Relaxed point defects in Zn3TeS3Mg (P3m1)

Each is one defect in a periodic cell, named by the atoms that it adds and removes. Nearby atoms may have rearranged, and its site needn't be the most stable one. Unless it was free, the lattice is the bulk crystal's, which may come from another functional.

One S vacancy (Mg7S20Te7Zn21, charge +2), relaxed in r2SCAN+rVV10:
55
Lattice="-7.953 -6.8875 0 -9.9412 3.4437 0 0 0 -12.9989" pbc="T T T"
Te -11.912 -4.6 -11.894
Te -7.951 -4.587 -11.919
Te -13.937 -1.158 -11.89
Te -5.966 -1.151 -11.855
Te -2.003 -1.155 -11.922
Te -9.957 -1.132 -11.897
Te -7.946 2.293 -11.919
Zn -7.942 -3.895 -9.463
Zn -2.591 -1.476 -9.463
Zn -7.354 1.942 -9.463
Zn -11.839 -4.56 -9.304
Zn -13.932 -1.233 -9.303
Zn -10.004 -1.071 -9.306
Zn -5.954 -1.152 -9.228
S -13.829 -3.479 -8.528
S -5.91 -3.432 -8.53
S -9.952 -3.345 -8.532
S -7.95 -0.055 -8.532
S -12 -0.043 -8.528
S -4.015 0.039 -8.528
Mg -13.897 -3.442 -6.059
Mg -9.948 -3.425 -6.063
Mg -5.948 -3.438 -6.061
Mg -11.939 -0.012 -6.059
Mg -7.953 -0.013 -6.063
Mg -3.987 0.011 -6.058
S -11.915 -4.59 -5.317
S -7.952 -4.539 -5.304
S -13.923 -1.156 -5.312
S -2.031 -1.17 -5.299
S -9.945 -1.133 -5.318
S -5.964 -1.147 -5.317
S -7.906 2.272 -5.302
Mg -17.891 -3.443 -5.04
Zn -11.916 -4.583 -2.992
Zn -7.946 -4.46 -2.954
Zn -13.914 -1.154 -2.987
Zn -9.946 -1.137 -2.993
Zn -5.961 -1.142 -2.995
Zn -7.839 2.23 -2.951
Zn -2.097 -1.202 -2.949
S -17.889 -3.444 -2.361
S -13.888 -3.444 -2.3
S -9.953 -3.421 -2.301
S -5.939 -3.428 -2.301
S -11.938 -0.02 -2.301
S -7.95 -0.03 -2.297
S -4.001 0.015 -2.3
Zn -13.89 -3.451 -0.009
Zn -9.956 -3.428 -0.01
Zn -5.95 -3.43 -0.009
Zn -11.958 -0.03 -0.011
Zn -7.954 -0.031 -0.004
Zn -4.007 0.003 -0.01
Zn -9.948 3.434 -0.002

One S vacancy (Mg7S20Te7Zn21, charge -2), loosely relaxed in r2SCAN+rVV10:
55
Lattice="-7.953 -6.8875 0 -9.9412 3.4437 0 0 0 -12.9989" pbc="T T T"
Zn -9.904 -3.478 -12.953
Zn -3.95 -0.056 -12.954
Zn -13.941 -3.46 -12.921
Zn -7.895 0.011 -12.943
Te -7.905 -4.801 -12.137
Te -1.786 -1.08 -12.103
Te -9.895 -1.174 -11.854
Te -11.922 -4.612 -11.847
Te -5.936 -1.191 -11.816
Te -13.872 -1.131 -11.837
Te -7.99 2.3 -11.831
Zn -7.894 -4.674 -9.435
Zn -1.878 -1.132 -9.411
Zn -7.834 2.24 -9.261
Zn -11.896 -4.601 -9.23
Zn -13.861 -1.156 -9.213
Zn -9.89 -1.16 -9.229
Zn -5.925 -1.187 -9.194
S -9.866 -3.487 -8.583
S -3.9 -0.038 -8.567
S -9.872 3.416 -8.557
S -5.957 -3.505 -8.531
S -11.873 0.029 -8.548
S -7.903 -0.034 -8.454
S -13.856 -3.453 -8.45
Mg -7.954 -6.878 -6.096
Mg -9.945 -3.448 -6.114
Mg -11.927 0.027 -6.068
Mg -3.963 -0.002 -6.096
Mg -13.979 -3.458 -5.97
Mg -6.003 -3.457 -6.035
Mg -7.964 0.059 -5.978
S -11.94 -4.59 -5.289
S -8 -4.599 -5.268
S -9.952 -1.154 -5.301
S -13.914 -1.128 -5.302
S -5.962 -1.138 -5.307
S -1.986 -1.123 -5.283
S -8.023 2.332 -5.107
Zn -8.727 -5.152 -3.025
Zn -1.89 -0.435 -2.975
Zn -12.028 -4.511 -2.903
Zn -5.998 -1.24 -2.931
Zn -10.012 -1.051 -2.92
Zn -13.868 -1.024 -2.912
Zn -8.16 2.379 -2.582
S -5.943 -3.474 -2.308
S -10.075 -3.325 -2.259
S -7.947 -0.07 -2.257
S -4.133 0.073 -2.263
S -11.92 0.174 -2.316
S -13.944 -3.349 -2.24
Zn -9.78 3.264 -0.948
Zn -5.94 -3.455 -0.026
Zn -11.9 -0.016 -0.021

One S vacancy (Mg7S20Te7Zn21, charge +1, atomic moments summing to 0.4 μB), loosely relaxed in r2SCAN+rVV10:
55
Lattice="-7.953 -6.8875 0 -9.9412 3.4437 0 0 0 -12.9989" pbc="T T T"
Zn -13.902 -3.439 -12.991
Zn -9.935 -3.435 -12.992
Zn -5.974 -3.432 -12.991
Zn -11.944 -0.02 -12.988
Zn -4.01 0.011 -12.987
Te -11.923 -4.581 -11.885
Te -7.951 -4.547 -11.851
Te -13.932 -1.136 -11.888
Te -9.939 -1.137 -11.895
Te -5.966 -1.147 -11.859
Te -1.982 -1.134 -11.934
Te -7.965 2.3 -11.932
Zn -2.458 -1.353 -9.418
Zn -7.461 2.053 -9.423
Zn -11.832 -4.511 -9.271
Zn -13.957 -1.15 -9.278
Zn -9.965 -1.108 -9.29
Zn -5.972 -1.184 -9.231
Zn -7.958 -4.683 -9.145
S -9.926 -3.363 -8.553
S -5.944 -3.445 -8.552
S -11.972 0.006 -8.558
S -13.844 -3.421 -8.541
S -7.944 -0.012 -8.547
S -4.026 0.065 -8.548
Mg -13.9 -3.433 -6.087
Mg -9.958 -3.428 -6.123
Mg -5.938 -3.438 -6.119
Mg -11.936 -0.009 -6.101
Mg -7.955 -0.019 -6.091
Mg -3.987 0.021 -6.096
S -11.922 -4.585 -5.322
S -7.951 -4.503 -5.3
S -13.916 -1.15 -5.319
S -2.038 -1.169 -5.316
S -9.949 -1.135 -5.328
S -5.959 -1.145 -5.328
S -7.907 2.271 -5.323
Mg -7.954 -6.862 -5.112
Zn -11.92 -4.581 -2.997
Zn -7.948 -4.45 -2.955
Zn -2.096 -1.203 -2.968
Zn -13.916 -1.148 -2.994
Zn -9.95 -1.14 -3.002
Zn -5.955 -1.144 -3.003
Zn -7.841 2.233 -2.975
S -9.938 3.442 -2.403
S -13.896 -3.443 -2.295
S -9.958 -3.421 -2.295
S -5.936 -3.425 -2.295
S -11.938 -0.016 -2.292
S -7.949 -0.025 -2.304
S -3.996 0.016 -2.293
Zn -7.957 -6.794 -0.029
Zn -7.945 -0.031 0.001

One S vacancy (Mg7S20Te7Zn21, charge -1, atomic moments summing to 0.6 μB), loosely relaxed in r2SCAN+rVV10:
55
Lattice="-7.953 -6.8875 0 -9.9412 3.4437 0 0 0 -12.9989" pbc="T T T"
Zn -9.931 -3.466 -12.95
Zn -11.893 0.007 -12.974
Zn -7.882 -0.013 -12.95
Zn -3.965 -0.026 -12.95
Zn -13.9 -3.41 -12.946
Te -7.901 -4.738 -12.12
Te -1.815 -1.065 -12.08
Te -8.007 2.337 -11.991
Te -9.887 -1.162 -11.859
Te -11.941 -4.594 -11.835
Te -5.931 -1.179 -11.806
Te -13.883 -1.105 -11.834
Zn -7.924 -4.64 -9.412
Zn -1.924 -1.129 -9.377
Zn -7.929 2.288 -9.341
Zn -11.927 -4.585 -9.213
Zn -9.919 -1.153 -9.228
Zn -5.948 -1.166 -9.177
Zn -13.905 -1.138 -9.206
S -17.859 -3.453 -8.573
S -9.892 -3.476 -8.564
S -3.918 -0.024 -8.55
S -5.996 -3.484 -8.511
S -13.925 -3.45 -8.504
S -11.903 0.034 -8.545
S -7.935 0.015 -8.51
Mg -9.94 -3.476 -6.085
Mg -11.919 0.034 -6.068
Mg -3.956 -0.016 -6.075
Mg -9.935 3.437 -6.114
Mg -6.029 -3.483 -6.005
Mg -13.981 -3.448 -6.021
Mg -7.954 0.056 -6.027
S -11.962 -4.594 -5.303
S -9.937 -1.16 -5.316
S -5.968 -1.15 -5.313
S -13.909 -1.125 -5.303
S -8.015 -4.66 -5.183
S -1.96 -1.118 -5.234
S -8.011 2.327 -5.125
Zn -9.948 -1.095 -2.958
Zn -8.578 -5.22 -2.902
Zn -12.021 -4.53 -2.937
Zn -5.944 -1.221 -2.95
Zn -13.874 -1.002 -2.936
Zn -1.858 -0.797 -2.858
Zn -8.063 2.357 -2.669
S -5.933 -3.455 -2.307
S -10.051 -3.4 -2.264
S -13.929 -3.333 -2.259
S -7.922 -0.046 -2.266
S -4.036 0.06 -2.268
S -11.87 0.168 -2.293
Zn -9.847 3.36 -0.889
Zn -5.929 -3.429 -0.027

One Te vacancy (Mg7S21Te6Zn21, charge +2), loosely relaxed in r2SCAN+rVV10:
55
Lattice="-7.953 -6.8875 0 -9.9412 3.4437 0 0 0 -12.9989" pbc="T T T"
Zn -11.95 0.01 -12.937
Te -13.975 -1.168 -11.851
Te -9.917 -1.187 -11.863
Te -1.975 -1.076 -11.86
Te -7.912 2.418 -11.86
Te -11.829 -4.678 -11.849
Te -6.109 -1.216 -11.849
Zn -11.928 -4.606 -9.186
Zn -13.9 -1.15 -9.195
Zn -9.937 -1.135 -9.204
Zn -5.988 -1.131 -9.183
Zn -2.005 -1.142 -9.202
Zn -7.933 2.32 -9.197
Zn -7.945 -4.588 -8.659
S -13.897 -3.441 -8.555
S -11.925 0.004 -8.564
S -7.967 0.023 -8.562
S -3.991 -0.014 -8.557
S -9.94 -3.443 -8.539
S -5.956 -3.441 -8.535
S -9.944 3.438 -8.541
Mg -13.909 -3.445 -6.096
Mg -9.97 -3.418 -6.058
Mg -5.927 -3.432 -6.055
Mg -11.928 0.002 -6.104
Mg -7.96 0.013 -6.102
Mg -3.984 -0.009 -6.099
Mg -9.947 3.404 -6.059
S -7.953 -4.593 -5.374
S -11.934 -4.608 -5.331
S -13.896 -1.156 -5.316
S -2.007 -1.157 -5.314
S -9.942 -1.124 -5.314
S -5.981 -1.135 -5.335
S -7.938 2.301 -5.32
Zn -11.942 -4.622 -3.017
Zn -7.947 -4.589 -3.036
Zn -13.863 -1.167 -3.001
Zn -2.026 -1.169 -2.998
Zn -9.941 -1.096 -2.998
Zn -5.983 -1.116 -3.024
Zn -7.911 2.301 -3.005
S -7.954 -6.88 -2.367
S -5.964 -3.455 -2.369
S -9.929 -3.443 -2.36
S -13.885 -3.45 -2.293
S -11.929 0.003 -2.255
S -7.955 0.021 -2.298
S -3.999 -0.018 -2.293
Zn -5.725 -3.318 -0.15
Zn -10.182 -3.319 -0.142
Zn -9.924 3.152 -0.148
Zn -13.787 -3.46 -0.004
Zn -4.075 -0.098 -0.002
Zn -8.003 0.099 -0.008

One Te vacancy (Mg7S21Te6Zn21, charge -2), loosely relaxed in r2SCAN+rVV10:
55
Lattice="-7.953 -6.8875 0 -9.9412 3.4437 0 0 0 -12.9989" pbc="T T T"
Zn -6.696 -3.646 -12.991
Zn -13.767 -3.362 -12.882
Zn -3.983 -0.09 -12.905
Zn -11.972 0.112 -12.94
Zn -8.093 0.202 -12.889
Te -11.674 -4.575 -11.987
Te -9.991 -1.291 -11.964
Te -6.109 -1.202 -11.952
Te -14.169 -0.961 -11.981
Te -1.755 -0.941 -11.92
Te -8.023 2.578 -11.914
Zn -7.918 -5.588 -11.724
Zn -7.915 -4.816 -9.473
Zn -11.87 -4.608 -9.34
Zn -13.96 -1.182 -9.345
Zn -9.939 -1.232 -9.321
Zn -5.957 -1.23 -9.307
Zn -1.954 -1.207 -9.309
Zn -7.951 2.238 -9.308
S -13.882 -3.492 -8.609
S -9.917 -3.496 -8.56
S -11.949 -0.084 -8.622
S -7.942 -0.072 -8.603
S -3.978 -0.042 -8.607
S -5.961 -3.496 -8.549
S -9.923 3.208 -8.392
Mg -13.904 -3.467 -6.156
Mg -11.941 -0.029 -6.166
Mg -7.961 -0.018 -6.152
Mg -4 -0.023 -6.154
Mg -9.945 -3.463 -6.127
Mg -5.957 -3.464 -6.116
Mg -9.938 3.357 -5.983
S -7.953 -4.621 -5.39
S -11.932 -4.622 -5.325
S -13.91 -1.181 -5.322
S -9.95 -1.152 -5.332
S -5.984 -1.161 -5.317
S -2.05 -1.198 -5.319
S -7.892 2.25 -5.29
Zn -7.956 -4.665 -3.051
Zn -11.924 -4.592 -2.959
Zn -9.938 -1.159 -2.964
Zn -5.987 -1.163 -2.953
Zn -13.921 -1.146 -2.956
Zn -1.938 -1.106 -2.966
Zn -7.998 2.338 -2.932
S -7.957 -6.882 -2.312
S -9.921 -3.461 -2.342
S -5.993 -3.467 -2.338
S -13.895 -3.44 -2.253
S -11.932 0.01 -2.286
S -7.975 0.014 -2.257
S -3.992 -0.018 -2.272
Zn -9.24 -3.708 -0.005

One Mg vacancy (Mg6S21Te7Zn21, charge -2), relaxed in r2SCAN+rVV10:
55
Lattice="-7.953 -6.8875 0 -9.9412 3.4437 0 0 0 -12.9989" pbc="T T T"
Zn -9.946 -3.453 -12.989
Zn -5.98 -3.452 -12.989
Zn -13.93 -3.441 -12.989
Zn -11.925 -0.004 -12.988
Zn -7.952 0.007 -12.992
Zn -3.974 -0.011 -12.991
Te -11.94 -4.592 -11.871
Te -7.96 -4.591 -11.865
Te -9.933 -1.152 -11.868
Te -1.992 -1.154 -11.86
Te -13.919 -1.139 -11.868
Te -5.969 -1.146 -11.869
Te -7.953 2.297 -11.864
Zn -7.945 -4.681 -9.184
Zn -11.934 -4.582 -9.205
Zn -9.939 -1.152 -9.201
Zn -13.908 -1.138 -9.203
Zn -5.96 -1.135 -9.209
Zn -1.9 -1.085 -9.174
Zn -8.031 2.352 -9.183
S -7.946 -6.882 -8.466
S -9.936 -3.45 -8.536
S -13.92 -3.44 -8.534
S -5.96 -3.438 -8.538
S -11.924 0.007 -8.536
S -7.953 0.003 -8.535
S -3.973 0.006 -8.533
Mg -13.992 -3.471 -6.052
Mg -9.878 -3.493 -6.054
Mg -6.02 -3.485 -6.052
Mg -11.915 0.082 -6.054
Mg -3.911 -0.028 -6.047
Mg -7.959 0.073 -6.049
S -7.947 -4.665 -5.355
S -1.923 -1.103 -5.359
S -8.022 2.333 -5.361
S -11.942 -4.578 -5.32
S -9.943 -1.162 -5.319
S -13.9 -1.139 -5.319
S -5.965 -1.147 -5.324
Zn -7.942 -4.607 -3.107
Zn -1.966 -1.121 -3.111
Zn -7.974 2.311 -3.113
Zn -11.933 -4.577 -2.996
Zn -9.94 -1.15 -2.995
Zn -13.902 -1.14 -2.995
Zn -5.959 -1.14 -2.999
S -13.92 -3.44 -2.295
S -9.936 -3.445 -2.296
S -5.957 -3.442 -2.298
S -11.923 0.01 -2.296
S -7.953 -0.001 -2.299
S -3.976 0.009 -2.298
S -9.936 3.442 -2.288
Zn -9.949 3.434 0

One Zn vacancy (Mg7S21Te7Zn20, charge -2), relaxed in r2SCAN+rVV10:
55
Lattice="-7.953 -6.8875 0 -9.9412 3.4437 0 0 0 -12.9989" pbc="T T T"
Zn -14.034 -3.498 -12.905
Zn -9.868 -3.509 -12.922
Zn -6.082 -3.498 -12.899
Zn -3.901 -0.077 -12.899
Zn -11.925 0.103 -12.902
Zn -7.939 0.116 -12.904
Te -7.972 -4.848 -11.944
Te -11.96 -4.589 -11.897
Te -9.93 -1.165 -11.901
Te -5.972 -1.153 -11.88
Te -13.914 -1.135 -11.894
Te -1.777 -1.017 -11.936
Te -8.195 2.428 -11.94
Zn -7.953 -4.577 -9.376
Zn -1.999 -1.148 -9.371
Zn -7.944 2.293 -9.374
Zn -11.94 -4.58 -9.279
Zn -9.941 -1.158 -9.281
Zn -13.905 -1.138 -9.277
Zn -5.961 -1.139 -9.257
S -13.918 -3.436 -8.546
S -9.949 -3.446 -8.546
S -5.956 -3.441 -8.548
S -11.923 -0.005 -8.545
S -7.957 -0.01 -8.545
S -3.982 0.01 -8.543
S -0.002 0.001 -8.536
Mg -13.918 -3.441 -6.103
Mg -9.945 -3.441 -6.103
Mg -5.963 -3.442 -6.106
Mg -11.932 0.002 -6.101
Mg -7.956 -0.002 -6.104
Mg -3.979 0.005 -6.101
Mg -0.004 0.002 -6.1
S -11.932 -4.588 -5.288
S -7.954 -4.575 -5.323
S -2.003 -1.151 -5.315
S -13.919 -1.146 -5.289
S -9.944 -1.145 -5.291
S -5.966 -1.146 -5.297
S -7.943 2.291 -5.324
Zn -7.945 -4.675 -2.959
Zn -8.026 2.343 -2.962
Zn -11.937 -4.586 -2.921
Zn -13.91 -1.137 -2.921
Zn -9.938 -1.15 -2.924
Zn -5.962 -1.143 -2.935
Zn -1.912 -1.097 -2.948
S -9.934 -3.453 -2.276
S -17.89 -3.442 -2.263
S -13.931 -3.445 -2.266
S -5.973 -3.445 -2.264
S -11.924 0.011 -2.265
S -7.949 0.01 -2.267
S -3.971 -0.006 -2.263

One Zn vacancy (Mg7S21Te7Zn20, charge -1, atomic moments summing to 0.7 μB), loosely relaxed in r2SCAN+rVV10:
55
Lattice="-7.953 -6.8875 0 -9.9412 3.4437 0 0 0 -12.9989" pbc="T T T"
Zn -9.901 -3.505 -12.953
Zn -14.065 -3.437 -12.953
Zn -3.849 -0.021 -12.955
Zn -6.096 -3.485 -12.944
Zn -11.862 0.047 -12.947
Zn -7.893 0.101 -12.937
Te -8.005 -4.822 -11.926
Te -12.021 -4.577 -11.895
Te -9.875 -1.19 -11.893
Te -5.908 -1.152 -11.882
Te -13.919 -1.097 -11.888
Te -1.749 -1.071 -11.906
Te -8.229 2.393 -11.92
Zn -11.943 -4.58 -9.256
Zn -7.968 -4.564 -9.346
Zn -9.941 -1.157 -9.26
Zn -1.963 -1.136 -9.286
Zn -7.967 2.295 -9.321
Zn -13.914 -1.141 -9.249
Zn -5.957 -1.145 -9.238
S -13.931 -3.443 -8.553
S -5.967 -3.443 -8.552
S -11.926 -0.004 -8.551
S -7.953 -0.009 -8.552
S -3.97 0.004 -8.552
S -7.952 -6.874 -8.51
S -9.961 -3.443 -8.543
Mg -7.956 -6.885 -6.067
Mg -13.929 -3.44 -6.097
Mg -9.949 -3.441 -6.09
Mg -5.969 -3.441 -6.097
Mg -11.93 -0.004 -6.094
Mg -7.954 -0.007 -6.098
Mg -3.982 0.004 -6.096
S -11.941 -4.587 -5.297
S -7.958 -4.575 -5.317
S -2.004 -1.154 -5.324
S -13.922 -1.144 -5.293
S -9.942 -1.146 -5.287
S -5.965 -1.147 -5.292
S -7.949 2.285 -5.321
Zn -7.958 -4.681 -2.966
Zn -1.905 -1.105 -2.975
Zn -8.033 2.341 -2.972
Zn -11.938 -4.586 -2.941
Zn -9.933 -1.151 -2.93
Zn -13.918 -1.137 -2.936
Zn -5.963 -1.145 -2.939
S -9.944 -3.453 -2.283
S -13.936 -3.443 -2.277
S -5.983 -3.449 -2.279
S -11.925 0.005 -2.277
S -7.944 0.011 -2.275
S -3.959 -0.006 -2.281
S -9.943 3.439 -2.254

One interstitial S atom (Mg7S22Te7Zn21, charge -2), loosely relaxed in r2SCAN+rVV10:
57
Lattice="-7.953 -6.8875 0 -9.9412 3.4437 0 0 0 -12.9989" pbc="T T T"
Zn -13.911 -3.44 -12.942
Zn -5.98 -3.439 -12.95
Zn -9.927 3.417 -12.95
Te -11.851 -4.618 -11.959
Te -2.032 -1.2 -11.962
Te -5.988 -1.078 -11.954
Te -9.935 -1.153 -11.898
Te -7.932 -4.611 -11.835
Te -13.935 -1.155 -11.825
Te -7.95 2.315 -11.812
Zn -11.386 -4.74 -9.309
Zn -2.35 -1.493 -9.309
Zn -6.144 -0.632 -9.303
Zn -7.552 -4.345 -9.187
Zn -13.818 -1.686 -9.199
Zn -9.94 -1.148 -9.227
Zn -8.439 2.546 -9.175
S -0.64 -0.188 -8.655
S -13.319 -3.854 -8.637
S -9.643 -3.404 -8.559
S -5.961 -2.761 -8.648
S -12.037 -0.252 -8.563
S -4.004 -0.016 -8.606
S -8.152 0.266 -8.553
S -15.848 -2.299 -8.106
Mg -5.965 -3.527 -6.363
Mg -14.007 -3.406 -6.365
Mg -7.899 -6.832 -6.347
Mg -3.988 0.001 -6.155
Mg -9.957 -3.471 -6.129
Mg -11.958 0.011 -6.126
Mg -7.938 0.009 -6.122
S -5.971 -1.2 -5.355
S -9.949 -1.15 -5.366
S -1.954 -1.121 -5.359
S -11.985 -4.569 -5.349
S -7.954 -4.585 -5.324
S -13.925 -1.151 -5.322
S -7.969 2.301 -5.328
Zn -5.976 -1.16 -3.051
Zn -1.966 -1.154 -3.05
Zn -11.934 -4.584 -3.046
Zn -7.926 -4.603 -3.018
Zn -13.925 -1.165 -3.017
Zn -9.937 -1.153 -3.044
Zn -7.952 2.321 -3.024
S -3.976 -0.011 -2.39
S -13.916 -3.453 -2.275
S -9.924 -3.443 -2.336
S -5.957 -3.449 -2.284
S -11.927 -0.025 -2.335
S -7.969 0.011 -2.333
S -9.938 3.438 -2.284
Zn -3.977 -0.01 -0.089
Zn -9.88 -3.454 -0.02
Zn -11.956 -0.062 -0.018
Zn -7.986 0.05 -0.017

One interstitial Te atom (Mg7S21Te8Zn21, charge -2), loosely relaxed in r2SCAN+rVV10:
57
Lattice="-7.953 -6.8875 0 -9.9412 3.4437 0 0 0 -12.9989" pbc="T T T"
Zn -13.893 -3.485 -12.975
Zn -3.937 -0.054 -12.953
Zn -5.962 -3.508 -12.879
Zn -7.954 0.019 -12.946
Zn -9.912 3.4 -12.948
Te -11.861 -4.642 -11.913
Te -13.851 -1.193 -11.861
Te -9.914 -1.179 -11.879
Te -1.977 -1.235 -11.88
Te -7.961 -4.614 -11.805
Te -5.964 -1.15 -11.845
Te -7.928 2.308 -11.831
Zn -11.535 -4.874 -9.283
Zn -13.486 -1.774 -9.296
Zn -6.262 -0.568 -9.289
Zn -8.695 2.655 -9.28
Zn -7.866 -3.959 -9.195
Zn -2.372 -1.507 -9.249
Zn -9.938 -1.063 -9.226
S -9.968 -3.353 -8.56
S -4.115 -0.147 -8.552
S -8.273 0.487 -8.639
S -13.41 -3.922 -8.545
S -12.001 -0.22 -8.485
S -0.806 -0.098 -8.497
Te -15.87 -1.935 -8.351
S -6.909 -2.246 -7.913
Mg -7.769 -0.294 -6.333
Mg -13.897 -3.538 -6.21
Mg -9.848 3.381 -6.234
Mg -9.842 -3.513 -6.114
Mg -5.93 -3.482 -6.072
Mg -3.902 -0.06 -6.092
Mg -11.872 -0.083 -6.03
S -7.901 2.112 -5.365
S -11.856 -4.64 -5.29
S -13.866 -1.234 -5.254
S -9.837 -1.208 -5.324
S -1.908 -1.214 -5.284
S -7.908 -4.687 -5.211
S -5.809 -1.182 -5.097
Zn -7.912 2.229 -3.063
Zn -11.869 -4.64 -2.989
Zn -13.866 -1.212 -2.95
Zn -9.852 -1.184 -3.009
Zn -1.926 -1.188 -2.987
Zn -7.899 -4.641 -2.923
Zn -5.888 -1.169 -2.841
S -13.879 -3.523 -2.289
S -9.89 -3.468 -2.299
S -11.861 -0.059 -2.309
S -9.884 3.384 -2.263
S -5.901 -3.501 -2.201
S -7.913 -0.034 -2.247
S -3.883 -0.034 -2.243
Zn -9.886 -3.477 -0.007
Zn -11.892 -0.058 -0.017

One interstitial Zn atom (Mg7S21Te7Zn22, charge +2), loosely relaxed in r2SCAN+rVV10:
57
Lattice="-7.953 -6.8875 0 -9.9412 3.4437 0 0 0 -12.9989" pbc="T T T"
Te -11.94 -4.577 -11.85
Te -7.93 -4.507 -11.888
Te -9.899 -1.171 -11.859
Te -2.028 -1.178 -11.86
Te -13.883 -1.107 -11.857
Te -5.948 -1.126 -11.885
Te -7.878 2.278 -11.873
Zn -7.926 -6.857 -10.743
Zn -5.933 -1.133 -9.251
Zn -11.903 -4.58 -9.223
Zn -7.932 -4.357 -9.155
Zn -13.9 -1.148 -9.225
Zn -9.934 -1.127 -9.232
Zn -2.098 -1.212 -9.085
Zn -7.791 2.209 -9.115
S -17.871 -3.449 -8.486
S -13.873 -3.429 -8.526
S -9.949 -3.411 -8.525
S -5.914 -3.413 -8.534
S -11.918 -0.023 -8.523
S -7.931 -0.038 -8.536
S -3.983 0.025 -8.528
Mg -13.89 -3.428 -6.063
Mg -9.938 -3.43 -6.061
Mg -5.934 -3.422 -6.068
Mg -11.916 -0.011 -6.06
Mg -7.936 -0.012 -6.071
Mg -3.981 0.017 -6.064
Mg -17.878 -3.433 -5.934
S -11.914 -4.583 -5.309
S -7.934 -4.559 -5.326
S -13.906 -1.14 -5.306
S -9.925 -1.139 -5.312
S -5.95 -1.138 -5.302
S -1.993 -1.149 -5.33
S -7.92 2.291 -5.327
Zn -11.907 -4.577 -2.991
Zn -7.931 -4.522 -3.002
Zn -2.012 -1.162 -3.005
Zn -13.899 -1.14 -2.988
Zn -9.919 -1.134 -2.996
Zn -5.937 -1.132 -2.984
Zn -7.885 2.283 -3.001
S -17.873 -3.434 -2.418
S -13.893 -3.435 -2.294
S -9.926 -3.431 -2.299
S -5.943 -3.432 -2.3
S -11.909 0.004 -2.301
S -7.932 0.007 -2.303
S -3.952 0.013 -2.298
Zn -9.93 3.427 -0.204
Zn -13.863 -3.357 -0.012
Zn -10.015 -3.446 -0.019
Zn -5.872 -3.41 -0.02
Zn -11.855 -0.071 -0.019
Zn -7.96 -0.06 -0.024
Zn -4.002 0.064 -0.018

One interstitial Zn atom (Mg7S21Te7Zn22, charge +1, atomic moments summing to 0.6 μB), loosely relaxed in r2SCAN+rVV10:
57
Lattice="-7.953 -6.8875 0 -9.9412 3.4437 0 0 0 -12.9989" pbc="T T T"
Te -11.942 -4.577 -11.857
Te -7.928 -4.532 -11.87
Te -9.904 -1.168 -11.859
Te -13.885 -1.099 -11.864
Te -5.955 -1.129 -11.889
Te -7.9 2.286 -11.851
Te -2.01 -1.162 -11.842
Zn -7.938 -6.868 -10.747
Zn -11.907 -4.555 -9.21
Zn -9.938 -1.161 -9.212
Zn -13.888 -1.137 -9.217
Zn -5.936 -1.123 -9.243
Zn -7.906 -4.387 -9.116
Zn -2.119 -1.218 -9.056
Zn -7.784 2.2 -9.082
S -17.863 -3.453 -8.478
S -13.859 -3.399 -8.523
S -9.952 -3.434 -8.516
S -5.874 -3.39 -8.527
S -11.906 -0.05 -8.512
S -7.941 -0.073 -8.52
S -4.015 0.063 -8.523
Mg -13.87 -3.424 -6.079
Mg -9.949 -3.419 -6.072
Mg -5.913 -3.415 -6.079
Mg -11.92 -0.022 -6.07
Mg -7.931 -0.027 -6.073
Mg -3.997 0.027 -6.079
Mg -7.936 -6.873 -5.946
S -7.93 -4.538 -5.358
S -2.009 -1.152 -5.366
S -7.903 2.285 -5.365
S -11.909 -4.583 -5.29
S -13.904 -1.145 -5.289
S -9.927 -1.134 -5.293
S -5.946 -1.141 -5.282
Zn -11.903 -4.58 -2.975
Zn -7.936 -4.525 -3.03
Zn -2.018 -1.155 -3.04
Zn -13.899 -1.144 -2.973
Zn -9.923 -1.134 -2.976
Zn -5.937 -1.137 -2.965
Zn -7.886 2.286 -3.038
S -17.876 -3.435 -2.541
S -13.895 -3.445 -2.291
S -9.92 -3.43 -2.291
S -5.949 -3.439 -2.303
S -11.913 0.015 -2.299
S -7.933 0.014 -2.301
S -3.951 0.007 -2.29
Zn -9.936 3.439 -0.284
Zn -9.988 -3.455 -0.002
Zn -13.887 -3.37 -0.001
Zn -5.899 -3.419 -0.015
Zn -11.856 -0.036 -0.006
Zn -7.967 -0.032 -0.011
Zn -3.985 0.047 -0.002

S in place of one Mg atom (Mg6S22Te7Zn21, charge -2), loosely relaxed in r2SCAN+rVV10:
56
Lattice="-7.953 -6.8875 0 -9.9412 3.4437 0 0 0 -12.9989" pbc="T T T"
Zn -3.921 -0.008 -12.887
Zn -11.936 0.061 -12.881
Zn -9.944 3.438 -12.893
Te -7.932 -4.516 -11.942
Te -13.931 -1.158 -11.851
Te -9.925 -1.123 -11.858
Te -5.959 -1.143 -11.855
Te -7.875 2.277 -11.943
Te -11.889 -4.567 -11.839
Te -1.966 -1.124 -11.671
Zn -7.826 -4.388 -9.284
Zn -7.733 2.255 -9.286
Zn -11.83 -4.577 -9.195
Zn -13.976 -1.222 -9.208
Zn -9.976 -1.151 -9.217
Zn -6.06 -1.094 -9.211
S -17.478 -3.215 -9.079
Zn -2.223 -1.265 -8.958
S -13.805 -3.477 -8.503
S -9.858 -3.437 -8.519
S -5.893 -3.342 -8.489
S -12.018 -0.174 -8.519
S -8.022 0.027 -8.523
S -4.164 0.052 -8.514
S -0.748 -0.411 -7.458
Mg -11.939 0.018 -6.061
Mg -13.991 -3.489 -6.019
Mg -9.845 -3.522 -6.032
Mg -6.013 -3.456 -5.997
Mg -3.995 -0.006 -6.05
Mg -8.022 0.111 -6.032
S -7.917 -4.669 -5.302
S -11.926 -4.579 -5.305
S -13.919 -1.168 -5.302
S -9.964 -1.179 -5.31
S -6.036 -1.112 -5.305
S -8.036 2.358 -5.313
S -2.203 -1.254 -5.153
Zn -7.933 -4.613 -3.056
Zn -7.978 2.322 -3.067
Zn -11.927 -4.586 -2.986
Zn -13.873 -1.118 -2.991
Zn -9.95 -1.144 -2.989
Zn -5.948 -1.121 -2.992
Zn -1.99 -1.132 -2.923
S -13.901 -3.426 -2.308
S -9.941 -3.441 -2.305
S -5.929 -3.425 -2.313
S -7.96 -0.003 -2.312
S -11.912 -0.006 -2.197
S -3.993 0.028 -2.2
S -0.01 -0.002 -2.206
Zn -13.858 -3.436 -0.02
Zn -9.944 -3.409 -0.015
Zn -5.929 -3.42 -0.025
Zn -7.936 -0.021 -0.024
